Relaxed structures: Pmmn Ag3Sn(100) on C2/m BaBiO3(001)

2 cells of Ag3Sn(100) on 2 of BaBiO3(001), with [010] along [010]; the film is strained by +2.8% and +1.8% in the plane and −2.1% along its normal. The learned potential PET-MAD placed the film on the substrate, for up to three pairs of terminations. DFT then relaxed up to 6 Å on each side of the interface, with the rest of the substrate held and the rest of the film rigid, and the same atoms of each slab alone.

The slab of C2/m BaBiO3(001) alone (20 Ba, 20 Bi and 60 O atoms), relaxed in r2SCAN+rVV10:
100
Lattice="3.0682 5.3104 0 -9.1913 5.3104 0 0 0 38.4" pbc="T T F"
Bi -5.901 6.879 6.828
O -4.17 5.946 7.381
O -0.716 0.741 7.495
Ba -0.227 3.378 7.888
Ba -2.462 8.425 7.911
O -5.448 8.48 8.072
O -2.85 3.328 8.204
O -6.971 5.787 8.224
O -1.29 5.941 8.163
Bi -5.906 10.453 9.005
Bi -2.916 5.165 9.113
O 1.499 4.32 9.85
O -0.059 1.663 10.142
O -4.651 4.532 10.118
O -3.141 7.017 10.136
Ba 0.21 6.836 10.207
Ba -5.922 6.991 10.415
O -4.804 9.725 10.611
O -1.658 4.422 10.674
Bi 0.149 3.403 11.571
Bi -2.873 8.735 11.624
O -4.151 2.398 12.559
O -7.212 7.708 12.559
Ba -9.049 5.228 12.915
Ba -2.919 5.228 12.915
O -1.187 2.403 13.135
O -5.736 5.138 13.135
O 0.394 5.138 13.135
O -4.248 7.713 13.135
Bi -2.917 1.686 14.14
Bi -5.979 6.996 14.14
O -3.16 3.543 15.145
O -7.709 6.278 15.145
O -1.579 6.278 15.145
O -6.221 8.854 15.145
Ba -5.977 3.453 15.365
Ba 0.153 3.453 15.365
O -1.684 0.973 15.72
O -4.745 6.283 15.72
Bi -9.066 5.238 16.666
Bi -2.936 5.238 16.666
O -7.256 4.192 17.611
O -1.126 4.192 17.611
Ba -2.963 1.712 17.967
Ba -6.025 7.022 17.967
O 0.35 1.622 18.186
O -4.292 4.197 18.186
O 1.837 4.197 18.186
O -2.712 6.933 18.186
Bi -6.023 3.48 19.192
Bi 0.107 3.48 19.192
O -1.624 2.762 20.197
O -6.266 5.337 20.197
O -0.136 5.337 20.197
O -4.685 8.073 20.197
Ba -9.082 5.248 20.416
Ba -2.953 5.248 20.416
O -4.789 2.767 20.772
O 1.34 2.767 20.772
Bi -2.98 1.722 21.718
Bi -6.042 7.032 21.718
O -1.171 0.676 22.663
O -4.232 5.987 22.663
Ba -6.069 3.506 23.018
Ba 0.061 3.506 23.018
O -2.756 3.417 23.238
O -7.398 5.992 23.238
O -1.268 5.992 23.238
O -5.818 8.727 23.238
Bi -9.128 5.274 24.243
Bi -2.999 5.274 24.243
O -0.18 1.821 25.248
O -4.729 4.557 25.248
O 1.401 4.557 25.248
O -3.241 7.132 25.248
Ba -2.997 1.732 25.468
Ba -6.058 7.042 25.468
O -7.895 4.561 25.824
O -1.765 4.561 25.824
Bi 0.028 3.516 26.781
Bi -6.098 3.551 26.751
O -7.312 7.938 27.729
O -4.142 2.707 27.863
Ba -3.02 5.344 28.002
O -5.902 5.283 28.142
Ba 3.029 5.294 28.139
O -4.352 7.764 28.242
O -1.242 2.358 28.314
O -0.01 5.269 28.251
Bi -6.093 7.083 29.252
Bi -3.027 1.799 29.366
O -7.736 6.283 30.159
O -2.623 3.875 30.31
O -2.007 6.841 30.314
O -6.125 8.86 30.261
Ba 0.271 3.447 30.402
Ba -6.586 3.863 30.463
O -4.789 5.981 30.795
O 0.954 6.112 30.828
Bi -2.95 5.481 31.561

The strained slab of Pmmn Ag3Sn(100) alone (30 Ag and 10 Sn atoms), relaxed in r2SCAN+rVV10:
40
Lattice="3.0682 5.3104 0 -9.1913 5.3104 0 0 0 23.04" pbc="T T F"
Sn 1.844 5.881 6.708
Sn -2.752 8.537 6.708
Ag -2.745 3.167 6.865
Ag 0.242 3.267 6.877
Ag -7.341 5.823 6.865
Ag -4.356 5.924 6.878
Ag -1.166 5.902 6.866
Ag -5.763 8.558 6.865
Sn -2.711 4.971 9.132
Sn -7.307 7.626 9.133
Ag -1.226 2.295 9.182
Ag -5.822 4.95 9.182
Ag 0.349 5.025 9.182
Ag -1.216 7.649 9.187
Ag -4.246 7.681 9.182
Ag -5.812 10.304 9.186
Ag -2.725 3.207 11.518
Ag 0.298 3.239 11.518
Ag -7.321 5.862 11.518
Ag -4.298 5.894 11.518
Ag -1.195 5.866 11.517
Sn 1.843 5.885 11.517
Ag -5.791 8.521 11.517
Sn -2.753 8.54 11.517
Ag -1.231 7.658 13.847
Ag -5.827 10.313 13.847
Ag -1.229 2.286 13.858
Ag -5.825 4.941 13.858
Sn -2.718 4.974 13.86
Ag 0.355 5.037 13.86
Sn -7.313 7.629 13.86
Ag -4.241 7.692 13.86
Ag -2.758 3.174 16.134
Ag 0.264 3.251 16.135
Ag -7.354 5.83 16.134
Ag -4.331 5.906 16.135
Ag -1.185 5.903 16.135
Ag -5.781 8.558 16.135
Sn 1.825 5.895 16.398
Sn -2.771 8.55 16.398
